Relaxed structures from a DFT study of Sn at the Σ3 (112)[1-10] symmetric tilt grain boundary (coherent twin) in bcc Mo

They can include metastable forms and reference structures, such as a clean host or a free molecule. Learned potentials proposed many of the starting structures, and made any amorphous part.

A bicrystal and its third vector (Mo119Sn), relaxed in r2SCAN:
120
Lattice="8.9117 0 0 4.4559 8.186 -0.0012 0 -0.0038 25.9133" pbc="T T T"
Mo 2.224 0.466 0.001
Mo 6.68 0.471 0.001
Mo 2.224 3.198 0.001
Mo 6.68 3.197 0.001
Mo 6.68 5.923 0.001
Mo 11.135 5.927 0.001
Mo 4.451 2.27 1.363
Mo 8.908 2.27 1.363
Mo 4.452 4.999 1.363
Mo 8.907 4.999 1.363
Mo 4.452 7.726 1.362
Mo 8.907 7.727 1.362
Mo 2.224 1.371 2.614
Mo 6.68 1.371 2.615
Mo 6.68 4.101 2.611
Mo 11.136 4.1 2.612
Mo 6.68 6.831 2.617
Mo 11.136 6.829 2.613
Mo 4.454 0.446 3.896
Mo 8.906 0.446 3.896
Mo 4.452 3.174 3.9
Mo 8.907 3.174 3.9
Mo 4.451 5.902 3.897
Mo 8.909 5.902 3.897
Mo 2.224 2.265 5.177
Mo 6.68 2.268 5.178
Mo 6.68 4.996 5.178
Mo 11.136 4.998 5.178
Mo 6.68 7.72 5.176
Mo 11.136 7.724 5.179
Mo 4.451 1.362 6.47
Mo 8.909 1.362 6.47
Mo 4.449 4.091 6.468
Mo 8.91 4.091 6.468
Mo 4.454 6.822 6.468
Mo 8.905 6.822 6.468
Mo 2.224 0.454 7.754
Mo 6.68 0.452 7.759
Mo 2.224 3.185 7.753
Mo 6.68 3.184 7.765
Mo 6.68 5.909 7.765
Mo 11.136 5.911 7.773
Mo 4.462 2.277 9.03
Mo 8.898 2.277 9.03
Mo 4.445 5.013 9.032
Mo 8.915 5.013 9.032
Mo 4.449 7.733 9.049
Mo 8.911 7.733 9.049
Mo 2.224 1.345 10.276
Mo 6.68 1.345 10.333
Mo 2.224 4.076 10.321
Mo 6.68 4.081 10.329
Mo 6.68 6.792 10.328
Mo 11.136 6.825 10.335
Mo 4.444 0.448 11.596
Mo 8.915 0.448 11.596
Mo 4.489 3.202 11.559
Mo 8.871 3.202 11.56
Mo 4.445 5.912 11.584
Mo 8.915 5.912 11.584
Sn 2.224 2.188 12.957
Mo 6.68 2.246 12.958
Mo 6.68 4.968 12.958
Mo 11.136 5.033 12.958
Mo 6.68 7.577 12.959
Mo 11.136 7.726 12.958
Mo 4.444 0.44 14.319
Mo 8.916 0.44 14.319
Mo 4.445 5.904 14.33
Mo 8.915 5.904 14.33
Mo 4.489 3.194 14.356
Mo 8.871 3.194 14.355
Mo 2.224 1.338 15.639
Mo 6.68 1.338 15.583
Mo 2.224 4.069 15.594
Mo 6.68 4.075 15.586
Mo 6.68 6.785 15.587
Mo 11.136 6.818 15.581
Mo 4.462 2.27 16.885
Mo 8.897 2.27 16.885
Mo 4.445 5.006 16.883
Mo 8.915 5.006 16.883
Mo 4.449 7.726 16.866
Mo 8.911 7.726 16.866
Mo 11.136 5.904 18.142
Mo 2.224 0.447 18.161
Mo 6.68 0.445 18.156
Mo 2.224 3.178 18.163
Mo 6.68 3.177 18.151
Mo 6.68 5.902 18.15
Mo 4.451 1.355 19.445
Mo 8.909 1.355 19.445
Mo 4.449 4.084 19.447
Mo 8.911 4.084 19.447
Mo 4.454 6.815 19.447
Mo 8.905 6.815 19.447
Mo 2.224 2.257 20.738
Mo 6.68 2.261 20.738
Mo 6.68 4.989 20.737
Mo 11.136 4.991 20.737
Mo 6.68 7.713 20.74
Mo 11.136 7.717 20.736
Mo 4.454 0.439 22.019
Mo 8.905 0.439 22.019
Mo 4.452 3.167 22.015
Mo 8.907 3.167 22.015
Mo 4.451 5.894 22.018
Mo 8.909 5.894 22.018
Mo 2.224 1.364 23.301
Mo 6.68 1.363 23.3
Mo 6.68 4.094 23.304
Mo 11.135 4.093 23.303
Mo 6.68 6.824 23.298
Mo 11.135 6.822 23.302
Mo 4.451 2.263 24.552
Mo 8.908 2.263 24.552
Mo 4.452 4.992 24.552
Mo 8.907 4.992 24.552
Mo 4.452 7.719 24.553
Mo 8.907 7.719 24.553

A bicrystal and its third vector (Mo59Sn), relaxed in r2SCAN:
60
Lattice="4.4559 2.7287 -0.002 -4.4559 5.4573 -0.0041 0.0004 -0.0192 25.948" pbc="T T T"
Mo -2.223 3.205 0.003
Mo 2.234 3.204 0.001
Mo -2.223 5.935 -0.003
Mo 0.003 2.28 1.362
Mo 0.005 5.009 1.361
Mo 0.004 7.737 1.362
Mo 2.23 1.381 2.612
Mo -2.224 4.11 2.615
Mo 2.23 4.108 2.613
Mo 0.001 0.454 3.897
Mo 0 3.181 3.895
Mo 0.001 5.91 3.896
Mo 2.226 2.271 5.181
Mo -2.228 4.999 5.177
Mo 2.226 5.002 5.179
Mo 0.001 1.369 6.465
Mo -0.006 4.099 6.469
Mo -0.002 6.826 6.467
Mo -2.228 3.18 7.77
Mo 2.224 3.187 7.759
Mo -2.235 5.91 7.755
Mo -0.008 2.283 9.026
Mo -0.007 5.013 9.042
Mo -0.001 7.736 9.031
Mo -2.231 4.069 10.33
Mo 2.218 4.08 10.332
Mo -2.228 6.798 10.283
Mo 0.029 0.473 11.584
Mo -0.023 3.207 11.563
Mo -0.017 5.902 11.602
Sn 2.222 2.158 12.975
Mo -2.23 4.824 12.982
Mo 2.228 4.991 12.976
Mo -0.017 5.857 14.347
Mo 0.034 0.427 14.366
Mo -0.026 3.163 14.385
Mo -2.23 4.031 15.625
Mo 2.217 4.04 15.616
Mo -2.227 6.759 15.656
Mo -0.007 2.242 16.923
Mo -0.007 4.973 16.908
Mo 0 7.695 16.918
Mo -2.227 3.14 18.184
Mo 2.225 3.147 18.19
Mo -2.234 5.87 18.186
Mo 0.001 1.329 19.484
Mo -0.005 4.058 19.479
Mo -0.001 6.786 19.481
Mo 2.227 2.232 20.769
Mo -2.227 4.959 20.777
Mo 2.227 4.962 20.77
Mo 0.002 0.414 22.053
Mo 0.001 3.141 22.054
Mo 0.002 5.87 22.053
Mo -2.224 4.07 23.338
Mo 2.231 4.069 23.336
Mo -2.224 6.799 23.333
Mo 0.003 2.24 24.587
Mo 0.006 4.969 24.587
Mo 0.005 7.697 24.587
